Relaxed structures from a DFT study of AlCl3 adsorbed on bare GaSb(110)

They can include metastable forms and reference structures, such as a clean host or a free molecule. Learned potentials proposed many of the starting structures, and made any amorphous part.

A slab (1 Al, 3 Cl, 30 Ga and 30 Sb atoms), relaxed in r2SCAN+rVV10 with the first 24 atoms held:
64
Lattice="12.9496 0 0 0 12.209 0 0 0 30" pbc="T T F"
Sb 2.157 4.775 5.002
Sb 6.475 4.777 5
Sb 10.793 4.775 5.002
Sb 2.159 10.876 5
Sb 6.475 10.875 5.001
Sb 10.791 10.876 5
Ga 0 3.484 5.759
Ga 4.317 3.487 5.758
Ga 8.633 3.487 5.758
Ga 0 9.585 5.756
Ga 4.316 9.586 5.758
Ga 8.633 9.586 5.758
Sb 0 1.48 7.437
Sb 4.318 1.482 7.436
Sb 8.632 1.482 7.436
Ga 2.156 6.043 7.356
Ga 6.475 6.041 7.355
Ga 10.794 6.043 7.356
Sb 0 7.59 7.443
Sb 4.316 7.584 7.438
Sb 8.634 7.584 7.438
Ga 2.16 12.147 7.351
Ga 6.475 12.145 7.352
Ga 10.789 12.147 7.351
Ga 0.01 3.021 9.602
Ga 4.317 3.027 9.594
Ga 8.624 3.022 9.602
Sb 2.16 4.574 9.588
Sb 6.473 4.574 9.588
Sb 10.792 4.568 9.59
Ga 4.317 9.124 9.587
Ga 0.016 9.165 9.574
Ga 8.617 9.161 9.569
Sb 2.18 10.687 9.579
Sb 6.455 10.684 9.579
Sb 10.79 10.682 9.591
Sb 0.012 1.436 11.718
Sb 8.622 1.438 11.719
Ga 10.791 6.264 11.651
Sb 0.072 7.634 11.733
Sb 4.317 7.582 11.742
Sb 8.561 7.634 11.732
Sb 4.317 1.487 11.755
Ga 2.181 6.008 11.838
Ga 6.453 6.008 11.838
Ga 2.174 12.128 11.822
Ga 6.461 12.128 11.821
Ga 10.791 12.124 11.841
Ga 0.008 9.613 13.441
Ga 4.317 9.584 13.429
Ga 8.625 9.613 13.44
Ga 0.07 3.304 13.536
Ga 8.566 3.305 13.538
Ga 4.318 3.481 13.459
Sb 10.793 4.721 13.831
Sb 2.154 4.773 14.193
Sb 6.482 4.774 14.193
Sb 2.172 10.892 14.193
Sb 6.462 10.892 14.193
Sb 10.791 10.875 14.207
Cl 9.028 2.124 15.792
Cl 12.556 2.118 15.787
Al 10.794 3.394 16.126
Cl 10.798 4.301 18.005

A slab (30 Ga and 30 Sb atoms), relaxed in r2SCAN+rVV10 with the first 24 atoms held:
60
Lattice="12.9496 0 0 0 12.209 0 0 0 26" pbc="T T F"
Sb 2.157 4.775 5.002
Sb 6.475 4.777 5
Sb 10.793 4.775 5.002
Sb 2.159 10.876 5
Sb 6.475 10.875 5.001
Sb 10.791 10.876 5
Ga 0 3.484 5.759
Ga 4.317 3.487 5.758
Ga 8.633 3.487 5.758
Ga 0 9.585 5.756
Ga 4.316 9.586 5.758
Ga 8.633 9.586 5.758
Sb 0 1.48 7.437
Sb 4.318 1.482 7.436
Sb 8.632 1.482 7.436
Ga 2.156 6.043 7.356
Ga 6.475 6.041 7.355
Ga 10.794 6.043 7.356
Sb 0 7.59 7.443
Sb 4.316 7.584 7.438
Sb 8.634 7.584 7.438
Ga 2.16 12.147 7.351
Ga 6.475 12.145 7.352
Ga 10.789 12.147 7.351
Ga 0 3.033 9.588
Ga 4.316 3.035 9.587
Ga 8.633 3.035 9.587
Sb 2.157 4.579 9.588
Sb 6.475 4.579 9.588
Sb 10.792 4.579 9.588
Ga 0 9.148 9.591
Ga 4.317 9.142 9.587
Ga 8.632 9.142 9.587
Sb 2.16 10.688 9.587
Sb 6.475 10.688 9.589
Sb 10.789 10.688 9.587
Sb 0 1.485 11.742
Sb 4.316 1.486 11.74
Sb 8.634 1.486 11.74
Sb 0 7.589 11.738
Sb 4.315 7.588 11.737
Sb 8.633 7.588 11.738
Ga 2.158 6.044 11.819
Ga 6.475 6.045 11.82
Ga 10.792 6.045 11.819
Ga 2.159 12.15 11.822
Ga 6.475 12.153 11.825
Ga 10.791 12.15 11.822
Ga 0 3.49 13.421
Ga 4.316 3.49 13.419
Ga 8.634 3.491 13.419
Ga 0 9.591 13.418
Ga 4.316 9.591 13.417
Ga 8.633 9.591 13.417
Sb 2.158 4.782 14.175
Sb 6.475 4.78 14.175
Sb 10.792 4.782 14.175
Sb 2.159 10.88 14.174
Sb 6.475 10.88 14.176
Sb 10.791 10.88 14.174
